Relaxed structures from a DFT study of pyridine adsorbed on hydroxylated anatase TiO2(001), with 4.7 terminal OH per nm²

They can include metastable forms and reference structures, such as a clean host or a free molecule. Learned potentials proposed many of the starting structures, and made any amorphous part.

A slab (C5H17NO78Ti36), relaxed in r2SCAN+rVV10 with the first 63 atoms held:
137
Lattice="11.3252 0 0 0 11.3252 0 0 0 33" pbc="T T F"
H 8.209 0.358 5
H 1.219 0.565 5.51
H 5.074 3.08 5.616
O 7.602 0.597 5.709
H 11.316 2.146 5.725
O 0.296 0.587 5.818
O 3.492 0.589 5.821
H 3.692 1.567 5.768
H 7.426 2.144 5.76
O 11.254 3.138 5.788
O 4.137 3.077 5.883
O 7.269 3.125 5.881
O 0.017 5.879 6.621
O 3.733 5.895 6.627
O 7.56 5.909 6.598
O 11.28 9.149 6.622
O 3.805 9.166 6.598
O 7.571 9.197 6.658
Ti 11.31 4.165 7.205
Ti 3.755 10.856 7.22
Ti 7.536 10.867 7.233
Ti 3.772 4.221 7.28
Ti 7.527 4.213 7.252
Ti 11.322 10.812 7.269
Ti -0.001 7.499 7.414
Ti 3.772 7.538 7.405
Ti 7.549 7.511 7.417
O 9.453 11.131 7.65
O 5.666 11.151 7.643
O 1.909 3.917 7.657
O 9.411 4.004 7.693
O 5.644 4.198 7.778
O 5.663 7.532 7.775
O 9.434 7.519 7.785
O 1.884 7.566 7.78
O 1.871 10.9 7.752
O 3.765 3.738 9.233
O 7.541 3.722 9.218
O 11.323 3.737 9.187
O 7.551 11.246 9.197
O 11.315 11.25 9.237
O 3.781 11.277 9.204
O 3.774 7.502 9.328
O 7.546 7.479 9.333
O 11.324 7.494 9.337
Ti 1.874 3.714 9.639
Ti 9.431 3.734 9.633
Ti 5.655 11.305 9.639
Ti 9.438 11.298 9.65
Ti 5.659 3.75 9.663
Ti 1.887 7.501 9.727
Ti 5.658 7.518 9.728
Ti 9.437 7.51 9.728
Ti 1.89 11.271 9.658
O 1.877 1.839 10.058
O 5.665 1.846 10.059
O 9.434 1.844 10.06
O 1.883 5.615 10.093
O 5.657 5.631 10.125
O 9.435 5.617 10.103
O 1.894 9.389 10.119
O 5.66 9.404 10.093
O 9.427 9.398 10.096
O 5.637 11.281 11.59
O 9.444 11.299 11.636
O 1.878 3.726 11.674
O 5.67 3.726 11.693
O 9.42 3.728 11.682
O 1.872 7.512 11.675
O 5.662 7.517 11.7
O 9.434 7.511 11.688
O 1.888 11.295 11.651
Ti 1.874 9.412 12.043
Ti 5.654 9.408 12.03
Ti 9.439 9.415 12.033
Ti 5.648 1.824 12.061
Ti 1.878 1.855 12.107
Ti 9.45 1.863 12.103
Ti 1.87 5.608 12.099
Ti 5.666 5.587 12.124
Ti 9.433 5.6 12.127
O 3.767 9.421 12.439
O 7.544 9.437 12.424
O 11.32 9.428 12.44
O 7.543 1.824 12.498
O 3.774 1.871 12.525
O 11.32 1.86 12.547
O 3.776 5.632 12.533
O 11.316 5.606 12.548
O 7.538 5.633 12.582
O 5.662 1.285 13.926
O 1.889 5.997 14.005
O 1.879 9.392 13.999
O 5.66 9.43 13.983
O 9.429 9.378 13.977
O 1.916 1.586 14.063
O 9.394 1.615 14.081
O 5.632 5.753 14.128
O 9.444 5.856 14.079
Ti 7.544 9.381 14.343
Ti 7.524 1.332 14.424
Ti 3.768 9.4 14.358
Ti 11.317 9.406 14.376
Ti 0.015 1.409 14.545
Ti 3.797 1.359 14.481
Ti 0.005 6.085 14.53
Ti 3.768 6.072 14.482
Ti 7.555 6.044 14.563
O 3.808 7.745 15.13
O 7.524 7.75 15.146
O 11.303 7.774 15.181
O 3.746 11.015 15.186
O 7.597 11.008 15.174
O 11.277 11.019 15.207
O 4.176 2.487 15.822
O 7.075 2.514 15.769
H 6.101 2.541 15.908
O 11.323 2.485 15.888
H 3.881 3.445 15.905
H 0.148 3.989 15.905
O 3.413 4.927 15.903
O 0.214 5.002 15.926
H 7.452 4.044 15.962
O 7.61 5.026 16.019
H 2.468 4.912 16.135
H 10.353 2.346 16.906
H 9.607 0.172 17.163
N 9.503 2.177 17.602
C 9.047 0.924 17.706
H 9.304 4.19 17.976
C 8.882 3.213 18.172
C 7.908 0.657 18.439
H 7.534 10.97 18.496
C 7.74 3.008 18.921
C 7.249 1.715 19.052
H 7.231 3.853 19.361
H 6.341 1.534 19.613

A slab (C5H17NO78Ti36), relaxed in r2SCAN+rVV10 with the first 63 atoms held:
137
Lattice="11.3252 0 0 0 11.3252 0 0 0 33" pbc="T T F"
H 8.209 0.358 5
H 1.219 0.565 5.51
H 5.074 3.08 5.616
O 7.602 0.597 5.709
H 11.316 2.146 5.725
O 0.296 0.587 5.818
O 3.492 0.589 5.821
H 3.692 1.567 5.768
H 7.426 2.144 5.76
O 11.254 3.138 5.788
O 4.137 3.077 5.883
O 7.269 3.125 5.881
O 0.017 5.879 6.621
O 3.733 5.895 6.627
O 7.56 5.909 6.598
O 11.28 9.149 6.622
O 3.805 9.166 6.598
O 7.571 9.197 6.658
Ti 11.31 4.165 7.205
Ti 3.755 10.856 7.22
Ti 7.536 10.867 7.233
Ti 3.772 4.221 7.28
Ti 7.527 4.213 7.252
Ti 11.322 10.812 7.269
Ti -0.001 7.499 7.414
Ti 3.772 7.538 7.405
Ti 7.549 7.511 7.417
O 9.453 11.131 7.65
O 5.666 11.151 7.643
O 1.909 3.917 7.657
O 9.411 4.004 7.693
O 5.644 4.198 7.778
O 5.663 7.532 7.775
O 9.434 7.519 7.785
O 1.884 7.566 7.78
O 1.871 10.9 7.752
O 3.765 3.738 9.233
O 7.541 3.722 9.218
O 11.323 3.737 9.187
O 7.551 11.246 9.197
O 11.315 11.25 9.237
O 3.781 11.277 9.204
O 3.774 7.502 9.328
O 7.546 7.479 9.333
O 11.324 7.494 9.337
Ti 1.874 3.714 9.639
Ti 9.431 3.734 9.633
Ti 5.655 11.305 9.639
Ti 9.438 11.298 9.65
Ti 5.659 3.75 9.663
Ti 1.887 7.501 9.727
Ti 5.658 7.518 9.728
Ti 9.437 7.51 9.728
Ti 1.89 11.271 9.658
O 1.877 1.839 10.058
O 5.665 1.846 10.059
O 9.434 1.844 10.06
O 1.883 5.615 10.093
O 5.657 5.631 10.125
O 9.435 5.617 10.103
O 1.894 9.389 10.119
O 5.66 9.404 10.093
O 9.427 9.398 10.096
O 5.633 11.286 11.614
O 9.465 11.294 11.641
O 1.901 3.721 11.662
O 5.666 3.722 11.693
O 9.373 3.722 11.658
O 1.873 7.511 11.671
O 5.657 7.52 11.697
O 9.462 7.503 11.699
O 1.877 11.295 11.661
Ti 1.862 9.412 12.049
Ti 5.676 9.411 12.034
Ti 5.64 1.833 12.078
Ti 1.88 1.863 12.094
Ti 9.407 1.865 12.073
Ti 1.882 5.612 12.084
Ti 5.664 5.595 12.119
Ti 9.415 5.59 12.114
Ti 9.499 9.411 12.058
O 3.775 9.401 12.441
O 7.572 9.408 12.42
O 3.752 1.824 12.532
O 7.533 1.763 12.481
O 11.302 1.86 12.501
O 11.316 5.54 12.503
O 3.777 5.628 12.521
O 0.023 9.392 12.49
O 7.528 5.654 12.559
O 5.66 1.548 14.003
O 1.886 6.014 13.974
O 1.894 9.408 14.016
O 9.463 9.429 14.001
O 5.682 9.461 13.984
O 1.861 1.773 14.098
O 9.382 1.836 14.07
O 9.432 5.681 14.069
O 5.625 5.759 14.119
Ti 3.808 9.423 14.339
Ti 7.597 9.398 14.321
Ti 3.775 1.444 14.516
Ti 7.537 1.41 14.463
Ti 11.292 1.538 14.454
Ti 11.313 5.976 14.459
Ti 3.764 6.089 14.474
Ti 0.065 9.395 14.5
Ti 7.548 6.028 14.559
O 11.181 11.2 14.934
O 11.155 7.66 14.993
O 7.562 7.749 15.089
O 3.811 7.77 15.113
O 3.745 11.078 15.121
O 7.597 11.074 15.094
O 7.264 2.488 15.948
O 0.34 5.014 15.936
O 3.371 4.97 15.892
O 3.986 2.464 15.963
H 3.806 3.446 16.009
O 7.574 5.062 16.033
O 11.215 2.499 16.064
H 0.169 4.036 16.063
H 7.539 4.071 16.075
H 2.411 4.948 16.076
H 6.341 2.463 16.253
H 1.388 0.12 16.559
H 10.422 2.371 16.598
N 0.967 9.429 16.667
H 0.653 7.413 16.98
C 1.542 10.547 17.136
C 1.133 8.298 17.373
C 2.311 10.574 18.288
C 1.878 8.245 18.538
H 2.766 0.181 18.594
C 2.49 9.4 19.002
H 1.979 7.301 19.058
H 3.095 9.385 19.901

A slab (C5H17NO78Ti36), relaxed in r2SCAN+rVV10 with the first 63 atoms held:
137
Lattice="11.3252 0 0 0 11.3252 0 0 0 33" pbc="T T F"
H 8.209 0.358 5
H 1.219 0.565 5.51
H 5.074 3.08 5.616
O 7.602 0.597 5.709
H 11.316 2.146 5.725
O 0.296 0.587 5.818
O 3.492 0.589 5.821
H 3.692 1.567 5.768
H 7.426 2.144 5.76
O 11.254 3.138 5.788
O 4.137 3.077 5.883
O 7.269 3.125 5.881
O 0.017 5.879 6.621
O 3.733 5.895 6.627
O 7.56 5.909 6.598
O 11.28 9.149 6.622
O 3.805 9.166 6.598
O 7.571 9.197 6.658
Ti 11.31 4.165 7.205
Ti 3.755 10.856 7.22
Ti 7.536 10.867 7.233
Ti 3.772 4.221 7.28
Ti 7.527 4.213 7.252
Ti 11.322 10.812 7.269
Ti -0.001 7.499 7.414
Ti 3.772 7.538 7.405
Ti 7.549 7.511 7.417
O 9.453 11.131 7.65
O 5.666 11.151 7.643
O 1.909 3.917 7.657
O 9.411 4.004 7.693
O 5.644 4.198 7.778
O 5.663 7.532 7.775
O 9.434 7.519 7.785
O 1.884 7.566 7.78
O 1.871 10.9 7.752
O 3.765 3.738 9.233
O 7.541 3.722 9.218
O 11.323 3.737 9.187
O 7.551 11.246 9.197
O 11.315 11.25 9.237
O 3.781 11.277 9.204
O 3.774 7.502 9.328
O 7.546 7.479 9.333
O 11.324 7.494 9.337
Ti 1.874 3.714 9.639
Ti 9.431 3.734 9.633
Ti 5.655 11.305 9.639
Ti 9.438 11.298 9.65
Ti 5.659 3.75 9.663
Ti 1.887 7.501 9.727
Ti 5.658 7.518 9.728
Ti 9.437 7.51 9.728
Ti 1.89 11.271 9.658
O 1.877 1.839 10.058
O 5.665 1.846 10.059
O 9.434 1.844 10.06
O 1.883 5.615 10.093
O 5.657 5.631 10.125
O 9.435 5.617 10.103
O 1.894 9.389 10.119
O 5.66 9.404 10.093
O 9.427 9.398 10.096
O 5.633 11.286 11.613
O 9.463 11.295 11.641
O 1.9 3.721 11.662
O 5.665 3.722 11.693
O 9.373 3.722 11.658
O 1.872 7.511 11.671
O 5.655 7.52 11.697
O 9.46 7.504 11.7
O 1.875 11.295 11.661
Ti 1.861 9.412 12.049
Ti 5.674 9.41 12.034
Ti 5.639 1.832 12.078
Ti 1.879 1.863 12.095
Ti 9.406 1.864 12.074
Ti 1.881 5.611 12.084
Ti 5.663 5.594 12.118
Ti 9.413 5.589 12.113
Ti 9.497 9.411 12.058
O 3.774 9.403 12.441
O 7.57 9.408 12.421
O 3.751 1.825 12.532
O 7.532 1.765 12.483
O 11.301 1.86 12.503
O 11.314 5.54 12.502
O 3.777 5.628 12.521
O 0.022 9.394 12.49
O 7.526 5.655 12.558
O 5.658 1.538 14.001
O 1.886 6.01 13.974
O 1.892 9.405 14.016
O 9.462 9.432 14
O 5.68 9.461 13.985
O 1.861 1.773 14.098
O 9.381 1.833 14.072
O 9.431 5.677 14.068
O 5.625 5.758 14.119
Ti 3.806 9.423 14.339
Ti 7.596 9.399 14.322
Ti 3.774 1.442 14.515
Ti 7.536 1.409 14.463
Ti 11.292 1.537 14.456
Ti 11.311 5.974 14.457
Ti 3.764 6.088 14.473
Ti 0.062 9.393 14.5
Ti 7.548 6.028 14.558
O 11.183 11.2 14.938
O 11.149 7.658 14.987
O 7.563 7.749 15.089
O 3.809 7.769 15.112
O 3.739 11.076 15.124
O 7.597 11.073 15.097
O 7.25 2.492 15.941
O 0.334 5.014 15.936
O 3.373 4.971 15.893
O 3.993 2.466 15.957
H 3.808 3.447 16.005
O 7.574 5.063 16.033
O 11.219 2.496 16.067
H 0.166 4.036 16.066
H 7.537 4.071 16.074
H 2.413 4.946 16.077
H 6.322 2.474 16.234
H 1.372 0.11 16.579
H 10.434 2.36 16.61
N 0.958 9.418 16.67
H 0.653 7.397 16.965
C 1.527 10.533 17.151
C 1.127 8.281 17.366
C 2.29 10.555 18.306
C 1.869 8.221 18.533
H 2.739 0.161 18.623
H 1.976 7.273 19.043
C 2.472 9.375 19.011
H 3.073 9.355 19.912

A slab (C5H17NO78Ti36), relaxed in r2SCAN+rVV10 with the first 63 atoms held:
137
Lattice="11.3252 0 0 0 11.3252 0 0 0 33" pbc="T T F"
H 8.209 0.358 5
H 1.219 0.565 5.51
H 5.074 3.08 5.616
O 7.602 0.597 5.709
H 11.316 2.146 5.725
O 0.296 0.587 5.818
O 3.492 0.589 5.821
H 3.692 1.567 5.768
H 7.426 2.144 5.76
O 11.254 3.138 5.788
O 4.137 3.077 5.883
O 7.269 3.125 5.881
O 0.017 5.879 6.621
O 3.733 5.895 6.627
O 7.56 5.909 6.598
O 11.28 9.149 6.622
O 3.805 9.166 6.598
O 7.571 9.197 6.658
Ti 11.31 4.165 7.205
Ti 3.755 10.856 7.22
Ti 7.536 10.867 7.233
Ti 3.772 4.221 7.28
Ti 7.527 4.213 7.252
Ti 11.322 10.812 7.269
Ti -0.001 7.499 7.414
Ti 3.772 7.538 7.405
Ti 7.549 7.511 7.417
O 9.453 11.131 7.65
O 5.666 11.151 7.643
O 1.909 3.917 7.657
O 9.411 4.004 7.693
O 5.644 4.198 7.778
O 5.663 7.532 7.775
O 9.434 7.519 7.785
O 1.884 7.566 7.78
O 1.871 10.9 7.752
O 3.765 3.738 9.233
O 7.541 3.722 9.218
O 11.323 3.737 9.187
O 7.551 11.246 9.197
O 11.315 11.25 9.237
O 3.781 11.277 9.204
O 3.774 7.502 9.328
O 7.546 7.479 9.333
O 11.324 7.494 9.337
Ti 1.874 3.714 9.639
Ti 9.431 3.734 9.633
Ti 5.655 11.305 9.639
Ti 9.438 11.298 9.65
Ti 5.659 3.75 9.663
Ti 1.887 7.501 9.727
Ti 5.658 7.518 9.728
Ti 9.437 7.51 9.728
Ti 1.89 11.271 9.658
O 1.877 1.839 10.058
O 5.665 1.846 10.059
O 9.434 1.844 10.06
O 1.883 5.615 10.093
O 5.657 5.631 10.125
O 9.435 5.617 10.103
O 1.894 9.389 10.119
O 5.66 9.404 10.093
O 9.427 9.398 10.096
O 5.638 11.281 11.59
O 9.444 11.299 11.636
O 1.877 3.726 11.674
O 5.67 3.726 11.693
O 9.42 3.728 11.682
O 1.872 7.512 11.676
O 5.662 7.518 11.7
O 9.433 7.511 11.688
O 1.889 11.294 11.651
Ti 1.874 9.412 12.044
Ti 5.654 9.408 12.031
Ti 9.439 9.415 12.033
Ti 5.65 1.823 12.061
Ti 1.879 1.855 12.106
Ti 9.451 1.863 12.103
Ti 1.869 5.607 12.099
Ti 5.665 5.587 12.123
Ti 9.432 5.6 12.127
O 3.767 9.421 12.439
O 7.544 9.439 12.426
O 11.32 9.428 12.44
O 7.545 1.825 12.499
O 3.776 1.871 12.525
O 11.321 1.858 12.546
O 3.775 5.633 12.532
O 11.315 5.607 12.548
O 7.537 5.635 12.58
O 5.664 1.289 13.928
O 1.888 5.989 14.008
O 1.879 9.391 13.999
O 5.66 9.435 13.984
O 9.429 9.38 13.977
O 1.917 1.584 14.061
O 9.396 1.622 14.082
O 5.631 5.757 14.126
O 9.442 5.858 14.078
Ti 7.545 9.39 14.346
Ti 7.527 1.339 14.427
Ti 3.768 9.402 14.357
Ti 11.317 9.406 14.376
Ti 0.016 1.406 14.544
Ti 3.798 1.361 14.481
Ti 0.003 6.084 14.531
Ti 3.768 6.073 14.482
Ti 7.553 6.052 14.559
O 3.807 7.746 15.128
O 7.523 7.756 15.145
O 11.302 7.772 15.18
O 3.745 11.016 15.186
O 7.601 11.017 15.178
O 11.279 11.018 15.204
O 4.175 2.489 15.823
O 7.077 2.526 15.769
O 0.011 2.482 15.888
H 6.103 2.546 15.909
H 3.884 3.447 15.906
H 0.152 3.989 15.901
O 3.421 4.931 15.908
O 0.2 5.003 15.931
H 7.444 4.055 15.96
O 7.602 5.038 16.017
H 2.478 4.917 16.145
H 10.373 2.364 16.9
H 9.451 0.254 17.328
N 9.52 2.289 17.615
C 8.966 1.089 17.819
H 9.495 4.333 17.836
C 8.995 3.413 18.11
C 7.824 0.973 18.585
H 7.371 0.003 18.727
C 7.853 3.36 18.884
C 7.263 2.126 19.122
H 7.42 4.277 19.259
H 6.353 2.063 19.707

A slab (C5H17NO78Ti36), relaxed in r2SCAN+rVV10 with the first 63 atoms held:
137
Lattice="11.3252 0 0 0 11.3252 0 0 0 33" pbc="T T F"
H 8.209 0.358 5
H 1.219 0.565 5.51
H 5.074 3.08 5.616
O 7.602 0.597 5.709
H 11.316 2.146 5.725
O 0.296 0.587 5.818
O 3.492 0.589 5.821
H 3.692 1.567 5.768
H 7.426 2.144 5.76
O 11.254 3.138 5.788
O 4.137 3.077 5.883
O 7.269 3.125 5.881
O 0.017 5.879 6.621
O 3.733 5.895 6.627
O 7.56 5.909 6.598
O 11.28 9.149 6.622
O 3.805 9.166 6.598
O 7.571 9.197 6.658
Ti 11.31 4.165 7.205
Ti 3.755 10.856 7.22
Ti 7.536 10.867 7.233
Ti 3.772 4.221 7.28
Ti 7.527 4.213 7.252
Ti 11.322 10.812 7.269
Ti -0.001 7.499 7.414
Ti 3.772 7.538 7.405
Ti 7.549 7.511 7.417
O 9.453 11.131 7.65
O 5.666 11.151 7.643
O 1.909 3.917 7.657
O 9.411 4.004 7.693
O 5.644 4.198 7.778
O 5.663 7.532 7.775
O 9.434 7.519 7.785
O 1.884 7.566 7.78
O 1.871 10.9 7.752
O 3.765 3.738 9.233
O 7.541 3.722 9.218
O 11.323 3.737 9.187
O 7.551 11.246 9.197
O 11.315 11.25 9.237
O 3.781 11.277 9.204
O 3.774 7.502 9.328
O 7.546 7.479 9.333
O 11.324 7.494 9.337
Ti 1.874 3.714 9.639
Ti 9.431 3.734 9.633
Ti 5.655 11.305 9.639
Ti 9.438 11.298 9.65
Ti 5.659 3.75 9.663
Ti 1.887 7.501 9.727
Ti 5.658 7.518 9.728
Ti 9.437 7.51 9.728
Ti 1.89 11.271 9.658
O 1.877 1.839 10.058
O 5.665 1.846 10.059
O 9.434 1.844 10.06
O 1.883 5.615 10.093
O 5.657 5.631 10.125
O 9.435 5.617 10.103
O 1.894 9.389 10.119
O 5.66 9.404 10.093
O 9.427 9.398 10.096
O 5.651 11.285 11.605
O 9.451 11.295 11.639
O 1.886 3.725 11.671
O 5.67 3.724 11.694
O 9.418 3.727 11.678
O 1.889 7.51 11.671
O 5.661 7.518 11.699
O 9.429 7.508 11.686
O 1.877 11.293 11.658
Ti 1.886 9.413 12.039
Ti 5.659 9.41 12.03
Ti 9.434 9.415 12.028
Ti 5.657 1.829 12.079
Ti 1.887 1.861 12.108
Ti 9.438 1.867 12.097
Ti 1.88 5.611 12.097
Ti 5.668 5.589 12.125
Ti 9.431 5.601 12.126
O 3.772 9.418 12.435
O 7.547 9.415 12.423
O 11.323 9.375 12.429
O 3.773 1.84 12.529
O 7.551 1.81 12.507
O 11.318 1.85 12.541
O 3.779 5.623 12.533
O 11.321 5.593 12.542
O 7.539 5.626 12.58
O 5.672 1.419 13.978
O 1.893 6.016 13.997
O 1.883 9.392 13.994
O 9.435 9.404 13.977
O 5.662 9.455 13.982
O 1.897 1.688 14.075
O 9.408 1.688 14.082
O 5.633 5.782 14.121
O 9.45 5.861 14.071
Ti 7.548 9.392 14.344
Ti 11.32 9.384 14.343
Ti 3.773 9.417 14.354
Ti 0.004 1.444 14.52
Ti 3.79 1.4 14.509
Ti 7.545 1.37 14.47
Ti 0.008 6.064 14.516
Ti 3.771 6.089 14.484
Ti 7.556 6.05 14.564
O 3.808 7.767 15.129
O 7.532 7.768 15.144
O 7.595 11.034 15.149
O 11.32 11.081 15.062
O 11.306 7.766 15.155
O 3.728 11.042 15.168
O 4.071 2.471 15.902
O 7.201 2.482 15.901
O 0.224 4.977 15.898
O 3.415 4.95 15.898
O 11.301 2.425 16.041
H 3.857 3.448 15.964
H 0.076 3.995 16.041
O 7.616 5.04 16
H 6.255 2.498 16.139
H 7.563 4.05 16.051
H 2.47 4.928 16.134
H 11.152 1.876 16.899
H 8.895 0.671 17.616
C 9.743 0.016 17.791
H 8.591 9.531 17.802
N 10.939 0.607 17.871
C 9.579 9.967 17.886
H 1.647 0.356 18.078
H 10.614 8.094 18.113
C 10.703 9.172 18.065
C 0.693 11.165 18.052
C 0.622 9.784 18.159
H 1.526 9.203 18.289

A slab (C5H17NO78Ti36), relaxed in r2SCAN+rVV10 with the first 63 atoms held:
137
Lattice="11.3252 0 0 0 11.3252 0 0 0 33" pbc="T T F"
H 8.209 0.358 5
H 1.219 0.565 5.51
H 5.074 3.08 5.616
O 7.602 0.597 5.709
H 11.316 2.146 5.725
O 0.296 0.587 5.818
O 3.492 0.589 5.821
H 3.692 1.567 5.768
H 7.426 2.144 5.76
O 11.254 3.138 5.788
O 4.137 3.077 5.883
O 7.269 3.125 5.881
O 0.017 5.879 6.621
O 3.733 5.895 6.627
O 7.56 5.909 6.598
O 11.28 9.149 6.622
O 3.805 9.166 6.598
O 7.571 9.197 6.658
Ti 11.31 4.165 7.205
Ti 3.755 10.856 7.22
Ti 7.536 10.867 7.233
Ti 3.772 4.221 7.28
Ti 7.527 4.213 7.252
Ti 11.322 10.812 7.269
Ti -0.001 7.499 7.414
Ti 3.772 7.538 7.405
Ti 7.549 7.511 7.417
O 9.453 11.131 7.65
O 5.666 11.151 7.643
O 1.909 3.917 7.657
O 9.411 4.004 7.693
O 5.644 4.198 7.778
O 5.663 7.532 7.775
O 9.434 7.519 7.785
O 1.884 7.566 7.78
O 1.871 10.9 7.752
O 3.765 3.738 9.233
O 7.541 3.722 9.218
O 11.323 3.737 9.187
O 7.551 11.246 9.197
O 11.315 11.25 9.237
O 3.781 11.277 9.204
O 3.774 7.502 9.328
O 7.546 7.479 9.333
O 11.324 7.494 9.337
Ti 1.874 3.714 9.639
Ti 9.431 3.734 9.633
Ti 5.655 11.305 9.639
Ti 9.438 11.298 9.65
Ti 5.659 3.75 9.663
Ti 1.887 7.501 9.727
Ti 5.658 7.518 9.728
Ti 9.437 7.51 9.728
Ti 1.89 11.271 9.658
O 1.877 1.839 10.058
O 5.665 1.846 10.059
O 9.434 1.844 10.06
O 1.883 5.615 10.093
O 5.657 5.631 10.125
O 9.435 5.617 10.103
O 1.894 9.389 10.119
O 5.66 9.404 10.093
O 9.427 9.398 10.096
O 5.634 11.286 11.612
O 9.464 11.294 11.643
O 1.899 3.722 11.662
O 5.665 3.72 11.693
O 9.375 3.723 11.658
O 1.876 7.512 11.668
O 5.656 7.52 11.699
O 9.464 7.503 11.698
O 1.875 11.296 11.662
Ti 1.864 9.413 12.049
Ti 5.677 9.411 12.034
Ti 5.636 1.831 12.079
Ti 1.879 1.865 12.093
Ti 9.403 1.865 12.072
Ti 1.883 5.616 12.084
Ti 5.666 5.592 12.119
Ti 9.417 5.591 12.114
Ti 9.501 9.411 12.06
O 3.778 9.407 12.44
O 7.574 9.407 12.421
O 3.749 1.822 12.536
O 7.529 1.765 12.481
O 11.3 1.859 12.497
O 11.317 5.543 12.508
O 3.777 5.623 12.519
O 0.026 9.391 12.492
O 7.531 5.654 12.559
O 5.655 1.531 14.004
O 1.888 6.04 13.969
O 1.898 9.383 14.012
O 9.466 9.412 14.002
O 5.684 9.476 13.984
O 1.856 1.784 14.1
O 9.378 1.841 14.067
O 5.627 5.749 14.117
O 9.435 5.692 14.072
Ti 3.811 9.425 14.34
Ti 7.6 9.396 14.322
Ti 11.29 1.539 14.446
Ti 3.768 1.44 14.521
Ti 7.534 1.407 14.46
Ti 11.314 5.983 14.461
Ti 3.766 6.087 14.469
Ti 0.072 9.389 14.504
Ti 7.548 6.027 14.559
O 11.177 11.197 14.913
O 11.164 7.662 15.025
O 7.55 7.748 15.09
O 3.834 7.768 15.107
O 3.724 11.074 15.129
O 7.609 11.073 15.094
O 7.259 2.488 15.943
O 0.37 4.988 15.909
O 3.356 4.972 15.885
O 3.992 2.47 15.958
H 3.808 3.451 16.003
H 0.18 4.015 16.045
H 2.39 4.928 16.044
O 7.575 5.06 16.032
O 11.185 2.488 16.066
H 7.534 4.068 16.072
H 6.337 2.461 16.251
H 10.351 2.417 16.545
H 1.193 7.418 16.734
N 1.03 9.472 16.652
H 0.982 0.207 16.774
C 1.492 8.341 17.209
C 1.369 10.634 17.232
C 2.31 8.331 18.326
C 2.177 10.709 18.353
H 2.664 7.385 18.713
H 2.425 0.355 18.76
C 2.668 9.538 18.908
H 3.319 9.564 19.774

A slab (C5H17NO78Ti36), relaxed in r2SCAN+rVV10 with the first 63 atoms held:
137
Lattice="11.3252 0 0 0 11.3252 0 0 0 33" pbc="T T F"
H 8.209 0.358 5
H 1.219 0.565 5.51
H 5.074 3.08 5.616
O 7.602 0.597 5.709
H 11.316 2.146 5.725
O 0.296 0.587 5.818
O 3.492 0.589 5.821
H 3.692 1.567 5.768
H 7.426 2.144 5.76
O 11.254 3.138 5.788
O 4.137 3.077 5.883
O 7.269 3.125 5.881
O 0.017 5.879 6.621
O 3.733 5.895 6.627
O 7.56 5.909 6.598
O 11.28 9.149 6.622
O 3.805 9.166 6.598
O 7.571 9.197 6.658
Ti 11.31 4.165 7.205
Ti 3.755 10.856 7.22
Ti 7.536 10.867 7.233
Ti 3.772 4.221 7.28
Ti 7.527 4.213 7.252
Ti 11.322 10.812 7.269
Ti -0.001 7.499 7.414
Ti 3.772 7.538 7.405
Ti 7.549 7.511 7.417
O 9.453 11.131 7.65
O 5.666 11.151 7.643
O 1.909 3.917 7.657
O 9.411 4.004 7.693
O 5.644 4.198 7.778
O 5.663 7.532 7.775
O 9.434 7.519 7.785
O 1.884 7.566 7.78
O 1.871 10.9 7.752
O 3.765 3.738 9.233
O 7.541 3.722 9.218
O 11.323 3.737 9.187
O 7.551 11.246 9.197
O 11.315 11.25 9.237
O 3.781 11.277 9.204
O 3.774 7.502 9.328
O 7.546 7.479 9.333
O 11.324 7.494 9.337
Ti 1.874 3.714 9.639
Ti 9.431 3.734 9.633
Ti 5.655 11.305 9.639
Ti 9.438 11.298 9.65
Ti 5.659 3.75 9.663
Ti 1.887 7.501 9.727
Ti 5.658 7.518 9.728
Ti 9.437 7.51 9.728
Ti 1.89 11.271 9.658
O 1.877 1.839 10.058
O 5.665 1.846 10.059
O 9.434 1.844 10.06
O 1.883 5.615 10.093
O 5.657 5.631 10.125
O 9.435 5.617 10.103
O 1.894 9.389 10.119
O 5.66 9.404 10.093
O 9.427 9.398 10.096
O 5.636 11.281 11.59
O 9.444 11.299 11.636
O 1.877 3.726 11.674
O 5.669 3.726 11.693
O 9.42 3.728 11.682
O 1.871 7.511 11.676
O 5.662 7.517 11.7
O 9.432 7.511 11.688
O 1.888 11.294 11.651
Ti 1.874 9.412 12.043
Ti 5.654 9.408 12.031
Ti 9.438 9.415 12.033
Ti 5.649 1.823 12.061
Ti 1.878 1.855 12.106
Ti 9.451 1.863 12.103
Ti 1.869 5.608 12.099
Ti 5.665 5.587 12.123
Ti 9.432 5.6 12.127
O 3.767 9.421 12.439
O 7.543 9.44 12.425
O 11.32 9.427 12.44
O 7.544 1.824 12.498
O 3.775 1.871 12.525
O 11.321 1.858 12.546
O 3.775 5.633 12.532
O 11.315 5.606 12.548
O 7.537 5.634 12.581
O 5.663 1.286 13.927
O 1.888 5.989 14.008
O 1.878 9.39 13.999
O 5.659 9.432 13.983
O 9.428 9.377 13.977
O 1.916 1.583 14.061
O 9.395 1.618 14.081
O 5.631 5.754 14.127
O 9.442 5.856 14.079
Ti 7.544 9.387 14.345
Ti 7.526 1.336 14.425
Ti 3.767 9.401 14.357
Ti 11.316 9.403 14.376
Ti 0.016 1.403 14.544
Ti 3.797 1.359 14.481
Ti 0.003 6.081 14.531
Ti 3.768 6.072 14.482
Ti 7.553 6.048 14.561
O 3.807 7.745 15.128
O 7.522 7.754 15.145
O 11.302 7.769 15.181
O 3.745 11.015 15.186
O 7.599 11.013 15.177
O 11.277 11.015 15.205
O 4.175 2.488 15.821
O 7.076 2.524 15.765
O 0.006 2.476 15.89
H 6.102 2.547 15.905
H 3.883 3.446 15.905
H 0.147 3.984 15.904
O 3.419 4.928 15.907
O 0.202 4.998 15.928
H 7.446 4.053 15.963
O 7.604 5.035 16.02
H 2.475 4.914 16.142
H 10.367 2.327 16.901
H 9.469 0.198 17.286
N 9.511 2.228 17.608
C 8.969 1.019 17.786
H 9.458 4.268 17.865
C 8.968 3.337 18.119
C 7.821 0.876 18.538
H 7.377 11.223 18.658
C 7.819 3.257 18.881
C 7.241 2.012 19.091
H 7.373 4.162 19.268
H 6.327 1.927 19.665
